Relaxed structures from a DFT study of HfCl4 adsorbed on hydroxylated wurtzite ZnO(0001), with 5.6 bridging OH per nm²

They can include metastable forms and reference structures, such as a clean host or a free molecule. Learned potentials proposed many of the starting structures, and made any amorphous part.

A slab (Cl4H12HfO54Zn48), relaxed in r2SCAN+rVV10 with the first 54 atoms held:
119
Lattice="11.174 0 0 -5.587 9.677 0 0 0 33" pbc="T T F"
H 0.863 1.576 5
H 6.45 1.576 5
H 0.863 4.802 5
H 6.45 4.801 5
H 0.863 8.027 5
H 6.45 8.027 5
O 0.86 1.577 5.964
O 6.447 1.577 5.964
O 3.672 3.197 5.997
O 9.259 3.197 5.997
O 0.86 4.803 5.964
O 6.447 4.803 5.964
O -1.915 6.423 5.997
O 3.672 6.423 5.997
O 0.86 8.028 5.964
O 6.447 8.029 5.964
O -1.915 9.648 5.997
O 3.672 9.649 5.997
Zn 4.475 1.585 6.592
Zn 10.062 1.585 6.592
Zn 1.898 3.19 6.626
Zn 7.486 3.19 6.626
Zn -1.112 4.81 6.592
Zn 4.475 4.81 6.592
Zn -3.688 6.416 6.626
Zn 1.899 6.416 6.626
Zn -1.112 8.036 6.592
Zn 4.475 8.036 6.592
Zn -3.688 9.642 6.626
Zn 1.898 9.642 6.626
O 4.606 1.587 8.586
O 10.193 1.587 8.586
O 1.752 3.179 8.559
O 7.339 3.179 8.559
O -0.981 4.812 8.586
O 4.606 4.812 8.586
O 1.752 6.405 8.559
O 7.339 6.405 8.559
O -0.981 8.038 8.586
O 4.606 8.038 8.586
O -3.836 9.63 8.559
O 1.752 9.63 8.559
Zn 3.638 3.2 9.166
Zn 9.225 3.2 9.166
Zn -1.949 6.425 9.166
Zn 3.638 6.425 9.166
Zn -1.949 9.651 9.166
Zn 3.638 9.651 9.166
Zn 0.864 1.565 9.272
Zn 6.451 1.565 9.272
Zn 0.864 4.791 9.272
Zn 6.451 4.79 9.272
Zn 0.864 8.016 9.272
Zn 6.451 8.016 9.272
O 3.629 3.225 11.145
O -1.972 6.375 11.141
O 3.662 6.435 11.131
O -1.953 9.602 11.138
O 9.197 0.004 11.176
O 6.439 1.55 11.2
O 9.22 3.165 11.15
O 6.46 4.743 11.203
O 0.865 4.812 11.209
O 6.452 8.044 11.211
O 0.816 8.06 11.201
O 0.87 1.613 11.267
Zn 4.551 1.575 11.719
Zn -1.025 4.772 11.785
Zn 4.592 4.825 11.801
Zn 7.351 6.381 11.809
Zn 1.796 6.461 11.767
Zn -1.05 7.977 11.823
Zn 4.557 8.065 11.763
Zn -3.771 9.649 11.839
Zn 10.143 1.593 11.873
Zn 7.386 3.133 11.89
Zn 1.823 3.247 11.895
Zn 1.759 9.636 11.925
O 4.445 1.565 13.642
O -0.96 4.713 13.74
O 7.236 6.371 13.744
O 1.822 6.561 13.678
O 4.598 8.115 13.73
O 7.382 2.998 13.825
O 4.631 4.902 13.759
O -1.16 7.84 13.786
O -3.758 9.661 13.832
O 10.213 1.617 13.893
O 1.863 3.357 13.917
O 1.709 9.608 13.883
Zn 0.944 1.676 14.297
Zn 3.666 6.487 14.286
Zn 6.441 8.025 14.306
Zn 3.79 3.245 14.392
Zn 0.851 5.014 14.394
Zn -2.076 6.228 14.374
Zn -1.868 9.587 14.395
Zn 3.573 9.67 14.396
Zn 6.227 1.513 14.57
Zn 9.185 3.238 14.566
Zn 6.479 4.637 14.579
Zn 0.682 7.999 14.607
O 5.368 3.163 15.699
O 8.258 4.902 15.67
O -0.304 9.597 15.7
O 0.657 6.333 15.931
H 2.298 6.552 16.349
O 3.283 6.681 16.278
O 3.809 9.342 16.317
H 3.458 7.633 16.472
Cl 1.73 1.583 16.602
H 8.31 4.886 16.629
H 5.263 3.176 16.655
H 0.058 6.202 16.672
Cl -4.576 8.029 16.716
H -0.423 9.622 16.654
Cl -1.342 2.659 17.046
Hf 10.77 0.383 17.306
Cl 4.806 9.613 19.558

A slab (Cl4H12HfO54Zn48), relaxed in r2SCAN+rVV10 with the first 54 atoms held:
119
Lattice="11.174 0 0 -5.587 9.677 0 0 0 33" pbc="T T F"
H 0.863 1.576 5
H 6.45 1.576 5
H 0.863 4.802 5
H 6.45 4.801 5
H 0.863 8.027 5
H 6.45 8.027 5
O 0.86 1.577 5.964
O 6.447 1.577 5.964
O 3.672 3.197 5.997
O 9.259 3.197 5.997
O 0.86 4.803 5.964
O 6.447 4.803 5.964
O -1.915 6.423 5.997
O 3.672 6.423 5.997
O 0.86 8.028 5.964
O 6.447 8.029 5.964
O -1.915 9.648 5.997
O 3.672 9.649 5.997
Zn 4.475 1.585 6.592
Zn 10.062 1.585 6.592
Zn 1.898 3.19 6.626
Zn 7.486 3.19 6.626
Zn -1.112 4.81 6.592
Zn 4.475 4.81 6.592
Zn -3.688 6.416 6.626
Zn 1.899 6.416 6.626
Zn -1.112 8.036 6.592
Zn 4.475 8.036 6.592
Zn -3.688 9.642 6.626
Zn 1.898 9.642 6.626
O 4.606 1.587 8.586
O 10.193 1.587 8.586
O 1.752 3.179 8.559
O 7.339 3.179 8.559
O -0.981 4.812 8.586
O 4.606 4.812 8.586
O 1.752 6.405 8.559
O 7.339 6.405 8.559
O -0.981 8.038 8.586
O 4.606 8.038 8.586
O -3.836 9.63 8.559
O 1.752 9.63 8.559
Zn 3.638 3.2 9.166
Zn 9.225 3.2 9.166
Zn -1.949 6.425 9.166
Zn 3.638 6.425 9.166
Zn -1.949 9.651 9.166
Zn 3.638 9.651 9.166
Zn 0.864 1.565 9.272
Zn 6.451 1.565 9.272
Zn 0.864 4.791 9.272
Zn 6.451 4.79 9.272
Zn 0.864 8.016 9.272
Zn 6.451 8.016 9.272
O 3.599 3.226 11.121
O 9.24 3.162 11.145
O -1.968 6.385 11.148
O 3.618 6.442 11.128
O -1.983 9.674 11.135
O 0.882 1.577 11.242
O 6.41 1.559 11.203
O 0.889 4.815 11.202
O 6.481 4.794 11.214
O 0.838 8.073 11.188
O 3.615 9.626 11.172
O 6.467 7.995 11.27
Zn 4.564 4.818 11.717
Zn -1.048 8.04 11.713
Zn 10.165 1.546 11.787
Zn 4.525 1.627 11.788
Zn 7.38 3.142 11.813
Zn -0.988 4.786 11.76
Zn 1.767 6.464 11.825
Zn 4.556 8.015 11.814
Zn 1.803 3.22 11.924
Zn 7.406 6.369 11.933
Zn -3.784 9.636 11.893
Zn 1.761 9.652 11.918
O 4.64 4.906 13.637
O -1.157 8.04 13.635
O 4.407 1.732 13.716
O -0.915 4.714 13.71
O 1.725 6.631 13.744
O 10.201 1.497 13.781
O 7.423 3.062 13.757
O 4.579 7.967 13.808
O 7.311 0.018 13.872
O 1.763 3.26 13.884
O -3.791 9.61 13.916
O 7.45 6.278 13.988
Zn 9.281 3.147 14.23
Zn 3.56 6.37 14.339
Zn 3.717 0.03 14.355
Zn 0.881 1.616 14.395
Zn 6.414 4.617 14.392
Zn -1.771 6.345 14.367
Zn 6.46 7.936 14.36
Zn 3.585 9.581 14.373
Zn 6.224 1.595 14.587
Zn 3.682 3.408 14.567
Zn 0.934 4.99 14.59
Zn 0.634 8.114 14.552
O 5.542 3.279 15.689
O 2.8 5.006 15.684
O -0.198 6.43 15.685
O -0.306 9.666 15.674
O 3.884 9.492 16.313
O 5.983 7.896 16.364
H 5.15 8.453 16.419
H 5.306 0.059 16.634
H 5.688 3.273 16.641
Cl -1.951 3.504 16.623
H 2.876 5.078 16.64
H -0.297 6.39 16.64
Cl 0.851 1.667 16.776
H -4.585 8.302 16.994
Hf 9.567 1.187 17.54
Cl 7.258 1.266 18.194
Cl 10.465 0.286 19.516

A slab (Cl4H12HfO54Zn48), relaxed in r2SCAN+rVV10 with the first 54 atoms held:
119
Lattice="11.174 0 0 -5.587 9.677 0 0 0 33" pbc="T T F"
H 0.863 1.576 5
H 6.45 1.576 5
H 0.863 4.802 5
H 6.45 4.801 5
H 0.863 8.027 5
H 6.45 8.027 5
O 0.86 1.577 5.964
O 6.447 1.577 5.964
O 3.672 3.197 5.997
O 9.259 3.197 5.997
O 0.86 4.803 5.964
O 6.447 4.803 5.964
O -1.915 6.423 5.997
O 3.672 6.423 5.997
O 0.86 8.028 5.964
O 6.447 8.029 5.964
O -1.915 9.648 5.997
O 3.672 9.649 5.997
Zn 4.475 1.585 6.592
Zn 10.062 1.585 6.592
Zn 1.898 3.19 6.626
Zn 7.486 3.19 6.626
Zn -1.112 4.81 6.592
Zn 4.475 4.81 6.592
Zn -3.688 6.416 6.626
Zn 1.899 6.416 6.626
Zn -1.112 8.036 6.592
Zn 4.475 8.036 6.592
Zn -3.688 9.642 6.626
Zn 1.898 9.642 6.626
O 4.606 1.587 8.586
O 10.193 1.587 8.586
O 1.752 3.179 8.559
O 7.339 3.179 8.559
O -0.981 4.812 8.586
O 4.606 4.812 8.586
O 1.752 6.405 8.559
O 7.339 6.405 8.559
O -0.981 8.038 8.586
O 4.606 8.038 8.586
O -3.836 9.63 8.559
O 1.752 9.63 8.559
Zn 3.638 3.2 9.166
Zn 9.225 3.2 9.166
Zn -1.949 6.425 9.166
Zn 3.638 6.425 9.166
Zn -1.949 9.651 9.166
Zn 3.638 9.651 9.166
Zn 0.864 1.565 9.272
Zn 6.451 1.565 9.272
Zn 0.864 4.791 9.272
Zn 6.451 4.79 9.272
Zn 0.864 8.016 9.272
Zn 6.451 8.016 9.272
O 3.58 3.213 11.138
O 9.186 3.165 11.133
O -1.976 6.388 11.128
O 3.626 6.453 11.131
O -1.997 9.63 11.13
O 3.598 9.675 11.138
O 6.417 1.576 11.199
O 0.902 4.818 11.239
O 6.454 4.795 11.21
O 0.865 8.02 11.207
O 6.481 7.997 11.238
O 0.892 1.574 11.265
Zn 4.526 1.584 11.716
Zn -1.02 4.775 11.702
Zn 4.556 4.819 11.722
Zn -1.036 8.016 11.709
Zn 4.568 8.07 11.721
Zn 10.153 1.585 11.78
Zn 7.348 3.171 11.891
Zn 7.396 6.367 11.926
Zn 1.819 6.453 11.911
Zn -3.792 9.609 11.933
Zn 1.753 9.651 11.882
Zn 1.79 3.207 11.956
O 4.407 1.589 13.639
O -0.992 4.685 13.634
O -1.084 7.971 13.636
O 10.193 1.598 13.749
O 4.521 4.864 13.651
O 4.592 8.179 13.663
O 7.306 3.137 13.836
O 1.687 9.668 13.823
O 7.454 6.283 13.921
O 1.888 6.531 13.9
O 1.77 3.263 14.019
O -3.793 9.541 13.959
Zn 9.17 0.023 14.319
Zn 9.179 3.163 14.346
Zn 0.839 1.554 14.448
Zn 3.717 3.246 14.387
Zn 0.788 4.959 14.418
Zn -1.816 6.313 14.356
Zn 3.786 6.524 14.358
Zn 6.384 7.883 14.443
Zn -1.859 9.6 14.367
Zn 6.21 1.584 14.553
Zn 6.289 4.738 14.592
Zn 0.682 8.066 14.553
O -0.183 6.331 15.642
O 5.317 3.217 15.682
O 5.376 6.564 15.677
O -0.255 9.634 15.688
O 8.851 0.195 16.254
H 7.903 0.049 16.379
H 5.261 0.024 16.647
H 5.328 3.164 16.644
Cl -1.932 3.524 16.604
H -0.298 6.157 16.582
H 5.264 6.745 16.616
Cl 0.645 1.082 16.721
Hf 9.52 1.193 17.981
Cl 7.158 1.375 18.475
O 4.338 9.235 18.898
Cl -0.753 2.63 19.652
H 4.682 9.091 19.781

A slab (H12O54Zn48), relaxed in r2SCAN+rVV10 with the first 54 atoms held:
114
Lattice="11.174 0 0 -5.587 9.677 0 0 0 29" pbc="T T F"
H 0.863 1.576 5
H 6.45 1.576 5
H 0.863 4.802 5
H 6.45 4.801 5
H 0.863 8.027 5
H 6.45 8.027 5
O 0.86 1.577 5.964
O 6.447 1.577 5.964
O 3.672 3.197 5.997
O 9.259 3.197 5.997
O 0.86 4.803 5.964
O 6.447 4.803 5.964
O -1.915 6.423 5.997
O 3.672 6.423 5.997
O 0.86 8.028 5.964
O 6.447 8.029 5.964
O -1.915 9.648 5.997
O 3.672 9.649 5.997
Zn 4.475 1.585 6.592
Zn 10.062 1.585 6.592
Zn 1.898 3.19 6.626
Zn 7.486 3.19 6.626
Zn -1.112 4.81 6.592
Zn 4.475 4.81 6.592
Zn -3.688 6.416 6.626
Zn 1.899 6.416 6.626
Zn -1.112 8.036 6.592
Zn 4.475 8.036 6.592
Zn -3.688 9.642 6.626
Zn 1.898 9.642 6.626
O 4.606 1.587 8.586
O 10.193 1.587 8.586
O 1.752 3.179 8.559
O 7.339 3.179 8.559
O -0.981 4.812 8.586
O 4.606 4.812 8.586
O 1.752 6.405 8.559
O 7.339 6.405 8.559
O -0.981 8.038 8.586
O 4.606 8.038 8.586
O -3.836 9.63 8.559
O 1.752 9.63 8.559
Zn 3.638 3.2 9.166
Zn 9.225 3.2 9.166
Zn -1.949 6.425 9.166
Zn 3.638 6.425 9.166
Zn -1.949 9.651 9.166
Zn 3.638 9.651 9.166
Zn 0.864 1.565 9.272
Zn 6.451 1.565 9.272
Zn 0.864 4.791 9.272
Zn 6.451 4.79 9.272
Zn 0.864 8.016 9.272
Zn 6.451 8.016 9.272
O 9.179 0.012 11.146
O 9.167 3.21 11.121
O -1.981 6.402 11.117
O 3.639 6.434 11.127
O -1.984 9.606 11.136
O 6.436 1.529 11.207
O 3.582 3.203 11.152
O 0.913 4.802 11.239
O 6.452 4.807 11.197
O 0.871 8.041 11.231
O 6.47 8.023 11.213
O 0.872 1.58 11.267
Zn 4.538 1.568 11.695
Zn -1.017 4.807 11.697
Zn 4.565 8.071 11.693
Zn 10.123 1.626 11.751
Zn 4.573 4.809 11.751
Zn -1.033 7.989 11.763
Zn 7.319 3.17 11.855
Zn 1.825 6.449 11.88
Zn 7.383 6.396 11.918
Zn -3.791 9.613 11.909
Zn 1.788 3.189 11.972
Zn 1.785 9.64 11.973
O 4.44 1.54 13.621
O -0.941 4.751 13.622
O 4.565 8.163 13.625
O 10.089 1.763 13.713
O 4.581 4.821 13.683
O -1.072 7.887 13.701
O 7.223 3.093 13.785
O 7.387 6.405 13.858
O 1.922 6.505 13.862
O -3.78 9.585 13.924
O 1.81 9.638 13.977
O 1.763 3.19 14.082
Zn 9.075 3.33 14.287
Zn 3.822 6.487 14.304
Zn -1.861 9.551 14.312
Zn 9.309 0.073 14.366
Zn 0.731 1.49 14.42
Zn 3.75 3.206 14.351
Zn 0.834 4.95 14.371
Zn 6.213 1.549 14.541
Zn -1.903 6.246 14.505
Zn 6.332 7.963 14.477
Zn 0.708 8.014 14.579
Zn 6.404 4.771 14.695
O 10.873 0.232 15.739
O 5.293 3.15 15.73
O 8.386 4.667 15.711
O -0.024 6.316 15.715
O 5.352 6.545 15.706
O -0.304 9.607 15.698
H 5.211 6.717 16.64
H 10.752 0.399 16.677
H 5.167 3.105 16.681
H -2.638 4.575 16.655
H -0.019 6.245 16.673
H -0.428 9.629 16.65
